Relaxed point defects in Ac2Pt (Fd-3m)

Each is one defect in a periodic cell, named by the atoms that it adds and removes. Nearby atoms may have rearranged, and its site needn't be the most stable one. Unless it was free, the lattice is the bulk crystal's, which may come from another functional.

One interstitial H atom (Ac8HPt4, net moment 1.1 μB), relaxed in r2SCAN with the lattice free:
13
Lattice="6.1525 0 -6.1525 -6.1525 -6.1525 0 0 6.1525 -6.1525" pbc="T T T"
Ac -0.106 -0.003 -9.234
Pt 2.949 0.001 -9.238
Ac 2.953 3.057 -9.234
H -1.653 -1.549 -7.687
Ac 3.031 -0.08 -6.218
Ac -0.184 3.134 -6.218
Ac -0.106 -3.096 -6.141
Pt 2.949 -3.1 -6.137
Ac -3.199 -0.003 -6.141
Pt 6.05 0.001 -6.137
Pt -0.103 -3.1 -3.085
Ac -3.122 -3.018 -3.004
Ac -0.184 -0.08 -3.004
